Relaxed surfaces of Sb2BrTe (R-3m)

Miller indices refer to the conventional cell with roughly a = 4.2 Å, c = 49.8 Å. A slab's termination, or an adsorbate's site, needn't be the most stable one. Unless it was free, the lattice is the bulk crystal's, which may come from another functional.

A (0001) slab (2 Br, 4 Sb and 2 Te atoms), relaxed in r2SCAN+rVV10:
8
Lattice="4.2067 0 0 -2.1033 3.6431 0 0 0 28.6765" pbc="T T F"
Br 0 0 7.139
Sb 2.103 1.214 8.916
Te 0 2.429 10.631
Sb 0 0 13.556
Sb 2.103 1.214 15.121
Te 0 2.429 18.046
Sb 0 0 19.76
Br 2.103 1.214 21.537
